Relaxed structures from a DFT study of BOC(CH3)(CHC(CH3)(O)) adsorbed on Mo(110)

They can include metastable forms and reference structures, such as a clean host or a free molecule. Learned potentials proposed many of the starting structures, and made any amorphous part.

A slab (BC5H7Mo64O2), relaxed in rev-vdW-DF2 with the first 32 atoms held:
79
Lattice="10.9074 0 0 -3.6358 10.2836 0 0 0 25" pbc="T T F"
Mo 0 0 6
Mo 2.727 0 6
Mo 5.454 0 6
Mo 8.181 0 6
Mo -0.909 2.571 6
Mo 1.818 2.571 6
Mo 4.545 2.571 6
Mo 7.272 2.571 6
Mo -1.818 5.142 6
Mo 0.909 5.142 6
Mo 3.636 5.142 6
Mo 6.363 5.142 6
Mo -2.727 7.713 6
Mo 0 7.713 6
Mo 2.727 7.713 6
Mo 5.454 7.713 6
Mo 0.909 1.285 8.226
Mo 3.636 1.285 8.226
Mo 6.363 1.285 8.226
Mo 9.089 1.285 8.226
Mo 0 3.856 8.226
Mo 2.727 3.856 8.226
Mo 5.454 3.856 8.226
Mo 8.181 3.856 8.226
Mo -0.909 6.427 8.226
Mo 1.818 6.427 8.226
Mo 4.545 6.427 8.226
Mo 7.272 6.427 8.226
Mo -1.818 8.998 8.226
Mo 0.909 8.998 8.226
Mo 3.636 8.998 8.226
Mo 6.363 8.998 8.226
Mo 5.475 0.023 10.439
Mo 1.816 2.57 10.449
Mo 0.921 5.166 10.439
Mo 6.36 5.15 10.446
Mo 0.013 7.727 10.434
Mo 0.001 -0.001 10.474
Mo 4.546 2.575 10.45
Mo 7.276 2.566 10.471
Mo 9.996 2.555 10.486
Mo 9.092 5.121 10.453
Mo 3.634 5.152 10.458
Mo -2.715 7.698 10.482
Mo 2.727 7.719 10.489
Mo 5.461 7.715 10.461
Mo -0.908 10.281 10.472
Mo 4.553 10.272 10.464
Mo 6.32 1.236 12.578
Mo 0.959 1.254 12.629
Mo 3.615 1.288 12.607
Mo 5.455 3.84 12.6
Mo 2.734 3.865 12.583
Mo 8.059 3.862 12.589
Mo 4.568 6.426 12.592
Mo 7.254 6.433 12.638
Mo 1.815 6.468 12.63
Mo -1.806 9.013 12.633
Mo 3.654 9 12.619
Mo 6.369 9.034 12.604
Mo 9.136 1.307 12.677
Mo 0.134 3.832 12.662
Mo -0.965 6.31 12.654
Mo 0.902 8.982 12.664
O 9.024 2.991 14.232
B -0.127 7.836 14.176
C -0.677 3.516 14.721
C -0.449 4.949 14.753
C -1.357 6.12 14.832
H 0.523 5.171 15.213
O -0.596 7.278 15.339
H 0.04 1.589 15.4
H 7.745 5.063 15.404
H 7.58 6.852 15.377
C 8.262 6.011 15.61
C -0.013 2.636 15.748
H 1.006 2.982 15.965
H -0.596 2.649 16.688
H 8.479 6.063 16.693

A slab (BC5H7Mo64O2), relaxed in rev-vdW-DF2 with the first 32 atoms held:
79
Lattice="10.9074 0 0 -3.6358 10.2836 0 0 0 25" pbc="T T F"
Mo 0 0 6
Mo 2.727 0 6
Mo 5.454 0 6
Mo 8.181 0 6
Mo -0.909 2.571 6
Mo 1.818 2.571 6
Mo 4.545 2.571 6
Mo 7.272 2.571 6
Mo -1.818 5.142 6
Mo 0.909 5.142 6
Mo 3.636 5.142 6
Mo 6.363 5.142 6
Mo -2.727 7.713 6
Mo 0 7.713 6
Mo 2.727 7.713 6
Mo 5.454 7.713 6
Mo 0.909 1.285 8.226
Mo 3.636 1.285 8.226
Mo 6.363 1.285 8.226
Mo 9.089 1.285 8.226
Mo 0 3.856 8.226
Mo 2.727 3.856 8.226
Mo 5.454 3.856 8.226
Mo 8.181 3.856 8.226
Mo -0.909 6.427 8.226
Mo 1.818 6.427 8.226
Mo 4.545 6.427 8.226
Mo 7.272 6.427 8.226
Mo -1.818 8.998 8.226
Mo 0.909 8.998 8.226
Mo 3.636 8.998 8.226
Mo 6.363 8.998 8.226
Mo 5.46 0.016 10.442
Mo 9.084 5.107 10.427
Mo 8.175 7.679 10.447
Mo 7.278 10.256 10.443
Mo 8.186 0.003 10.462
Mo -0.888 2.562 10.471
Mo 1.834 2.584 10.461
Mo 4.551 2.59 10.463
Mo 7.275 2.564 10.467
Mo 0.915 5.131 10.501
Mo 6.355 5.142 10.474
Mo 3.639 5.16 10.452
Mo -0.013 7.712 10.459
Mo 2.716 7.711 10.471
Mo 5.447 7.714 10.463
Mo -0.918 10.282 10.464
Mo 3.717 1.227 12.588
Mo 6.397 1.299 12.608
Mo 9.065 1.275 12.614
Mo 5.424 3.86 12.601
Mo 8.216 3.862 12.585
Mo -0.905 6.435 12.648
Mo 4.515 6.42 12.612
Mo 7.265 6.433 12.593
Mo 0.989 9.015 12.618
Mo 3.673 8.991 12.61
Mo 6.352 8.994 12.601
Mo 0.857 1.273 12.663
Mo 2.746 3.831 12.675
Mo -0.039 3.877 12.657
Mo 1.816 6.445 12.664
Mo -1.869 9.021 12.713
O 1.417 2.936 14.105
B -0.209 7.824 14.104
C 2.276 0.696 14.478
H 3.328 1.141 14.618
C 1.192 1.663 14.741
C -1.424 9.531 14.84
O -0.062 8.919 14.971
H -0.477 2.537 15.731
H 7.577 9.235 15.815
C 0.31 1.799 15.944
H -2.168 7.925 16.037
C -2.268 9.018 15.98
H -0.176 0.856 16.21
H 0.892 2.149 16.816
H -1.952 9.453 16.946

A slab (BC5H7Mo64O2), relaxed in rev-vdW-DF2 with the first 32 atoms held:
79
Lattice="10.9074 0 0 -3.6358 10.2836 0 0 0 25" pbc="T T F"
Mo 0 0 6
Mo 2.727 0 6
Mo 5.454 0 6
Mo 8.181 0 6
Mo -0.909 2.571 6
Mo 1.818 2.571 6
Mo 4.545 2.571 6
Mo 7.272 2.571 6
Mo -1.818 5.142 6
Mo 0.909 5.142 6
Mo 3.636 5.142 6
Mo 6.363 5.142 6
Mo -2.727 7.713 6
Mo 0 7.713 6
Mo 2.727 7.713 6
Mo 5.454 7.713 6
Mo 0.909 1.285 8.226
Mo 3.636 1.285 8.226
Mo 6.363 1.285 8.226
Mo 9.089 1.285 8.226
Mo 0 3.856 8.226
Mo 2.727 3.856 8.226
Mo 5.454 3.856 8.226
Mo 8.181 3.856 8.226
Mo -0.909 6.427 8.226
Mo 1.818 6.427 8.226
Mo 4.545 6.427 8.226
Mo 7.272 6.427 8.226
Mo -1.818 8.998 8.226
Mo 0.909 8.998 8.226
Mo 3.636 8.998 8.226
Mo 6.363 8.998 8.226
Mo 5.465 0.022 10.44
Mo 9.073 5.109 10.42
Mo 8.171 7.682 10.447
Mo 4.551 10.279 10.448
Mo 7.271 10.26 10.427
Mo 2.73 0.01 10.51
Mo -0.892 2.553 10.475
Mo 1.833 2.572 10.492
Mo 4.544 2.603 10.456
Mo 7.275 2.565 10.457
Mo 0.899 5.146 10.482
Mo 6.352 5.146 10.47
Mo 3.613 5.161 10.454
Mo -0.01 7.718 10.459
Mo 2.71 7.718 10.465
Mo 5.442 7.703 10.455
Mo 6.398 1.302 12.588
Mo 9.121 1.281 12.612
Mo -0.082 3.913 12.593
Mo 5.455 3.863 12.563
Mo 8.176 3.876 12.602
Mo 4.495 6.413 12.604
Mo 7.264 6.429 12.585
Mo -1.902 8.98 12.647
Mo 0.996 9.036 12.632
Mo 3.672 9.002 12.601
Mo 6.311 9.012 12.591
Mo 3.768 1.247 12.709
Mo 2.641 3.89 12.676
Mo 1.804 6.391 12.659
Mo -0.912 6.455 12.672
Mo 0.871 1.195 12.761
O 2.477 2.305 14.057
B -0.273 7.88 14.087
C 3.554 0.006 14.692
C 2.034 0.096 14.669
C 1.541 1.482 14.769
O 0.374 8.89 14.819
H -2.137 9.694 15.347
H 0.517 3.106 15.719
H 5.345 0.545 15.771
C 4.263 0.728 15.829
H 4.094 1.811 15.792
C 0.905 2.106 15.967
H 0.062 1.486 16.303
H 3.897 0.343 16.799
H 1.629 2.204 16.797

A slab (BC5H7Mo64O2), relaxed in rev-vdW-DF2 with the first 32 atoms held:
79
Lattice="10.9074 0 0 -3.6358 10.2836 0 0 0 25" pbc="T T F"
Mo 0 0 6
Mo 2.727 0 6
Mo 5.454 0 6
Mo 8.181 0 6
Mo -0.909 2.571 6
Mo 1.818 2.571 6
Mo 4.545 2.571 6
Mo 7.272 2.571 6
Mo -1.818 5.142 6
Mo 0.909 5.142 6
Mo 3.636 5.142 6
Mo 6.363 5.142 6
Mo -2.727 7.713 6
Mo 0 7.713 6
Mo 2.727 7.713 6
Mo 5.454 7.713 6
Mo 0.909 1.285 8.226
Mo 3.636 1.285 8.226
Mo 6.363 1.285 8.226
Mo 9.089 1.285 8.226
Mo 0 3.856 8.226
Mo 2.727 3.856 8.226
Mo 5.454 3.856 8.226
Mo 8.181 3.856 8.226
Mo -0.909 6.427 8.226
Mo 1.818 6.427 8.226
Mo 4.545 6.427 8.226
Mo 7.272 6.427 8.226
Mo -1.818 8.998 8.226
Mo 0.909 8.998 8.226
Mo 3.636 8.998 8.226
Mo 6.363 8.998 8.226
Mo 4.549 2.589 10.438
Mo 0.921 5.168 10.425
Mo 8.173 7.696 10.434
Mo 4.53 10.265 10.43
Mo 2.714 0.023 10.485
Mo 5.436 0.011 10.476
Mo -0.907 2.565 10.452
Mo 1.829 2.584 10.461
Mo 7.266 2.572 10.466
Mo -1.819 5.148 10.47
Mo 3.647 5.144 10.472
Mo 6.379 5.129 10.483
Mo -0.014 7.735 10.479
Mo 2.728 7.717 10.452
Mo 5.457 7.704 10.469
Mo -3.625 10.262 10.477
Mo 6.352 1.31 12.6
Mo 9.015 1.266 12.578
Mo 2.754 3.817 12.595
Mo 5.472 3.838 12.606
Mo 0.026 3.9 12.605
Mo 1.802 6.433 12.591
Mo 4.525 6.428 12.594
Mo 7.3 6.402 12.609
Mo -0.948 6.457 12.61
Mo 3.604 9.014 12.584
Mo 6.396 8.963 12.593
Mo 0.764 1.323 12.734
Mo 3.593 1.311 12.65
Mo 8.235 3.827 12.705
Mo 0.996 8.924 12.658
Mo -1.814 8.988 12.731
O -0.27 10.002 14.042
B -0.79 2.571 14.147
C -1.513 9.76 14.769
C 1.437 0.787 14.913
H 6.734 9.073 14.949
C 0.031 0.897 15.053
H 2.031 1.64 15.276
H 5.366 10.231 15.26
C 6.428 10.024 15.447
O -0.523 2.146 15.453
H -0.68 8.005 15.717
C -1.274 8.893 15.979
H -2.231 8.546 16.392
H 6.552 9.833 16.531
H -0.742 9.459 16.767

A slab (BC5H7Mo64O2), relaxed in rev-vdW-DF2 with the first 32 atoms held:
79
Lattice="10.9074 0 0 -3.6358 10.2836 0 0 0 25" pbc="T T F"
Mo 0 0 6
Mo 2.727 0 6
Mo 5.454 0 6
Mo 8.181 0 6
Mo -0.909 2.571 6
Mo 1.818 2.571 6
Mo 4.545 2.571 6
Mo 7.272 2.571 6
Mo -1.818 5.142 6
Mo 0.909 5.142 6
Mo 3.636 5.142 6
Mo 6.363 5.142 6
Mo -2.727 7.713 6
Mo 0 7.713 6
Mo 2.727 7.713 6
Mo 5.454 7.713 6
Mo 0.909 1.285 8.226
Mo 3.636 1.285 8.226
Mo 6.363 1.285 8.226
Mo 9.089 1.285 8.226
Mo 0 3.856 8.226
Mo 2.727 3.856 8.226
Mo 5.454 3.856 8.226
Mo 8.181 3.856 8.226
Mo -0.909 6.427 8.226
Mo 1.818 6.427 8.226
Mo 4.545 6.427 8.226
Mo 7.272 6.427 8.226
Mo -1.818 8.998 8.226
Mo 0.909 8.998 8.226
Mo 3.636 8.998 8.226
Mo 6.363 8.998 8.226
Mo 2.74 0.034 10.445
Mo 7.261 2.546 10.438
Mo -0.003 7.724 10.449
Mo 2.73 7.712 10.45
Mo 8.179 7.707 10.434
Mo 4.547 10.282 10.447
Mo 0.016 0.002 10.492
Mo -0.907 2.573 10.471
Mo 1.804 2.578 10.481
Mo 4.543 2.572 10.487
Mo 0.904 5.136 10.457
Mo 3.634 5.142 10.463
Mo 6.357 5.112 10.458
Mo 9.082 5.145 10.467
Mo 5.464 7.707 10.471
Mo 1.823 10.273 10.454
Mo 3.69 1.278 12.577
Mo 6.381 1.301 12.595
Mo 9.103 1.275 12.618
Mo 2.687 3.863 12.604
Mo 5.449 3.887 12.608
Mo 8.191 3.875 12.648
Mo -0.825 6.431 12.58
Mo 1.859 6.408 12.614
Mo 4.526 6.424 12.602
Mo -1.75 8.974 12.63
Mo 0.961 8.968 12.598
Mo 3.61 9.008 12.608
Mo 6.293 9.023 12.618
Mo 0.791 1.29 12.719
Mo -0.002 3.836 12.675
Mo 7.258 6.465 12.691
B 8.687 5.389 14.162
O 1.595 0.136 14.298
C 7.72 8.304 14.472
H 6.752 8.887 14.664
C -2.005 9.13 14.79
C 7.542 6.879 14.887
O -2.145 6.159 15.302
H 5.511 7.091 15.6
H -0.15 9.475 15.79
H 6.236 5.487 15.891
C 6.44 6.567 15.871
C -1.09 8.927 15.956
H -0.873 7.865 16.109
H 6.74 6.883 16.887
H -1.56 9.324 16.875
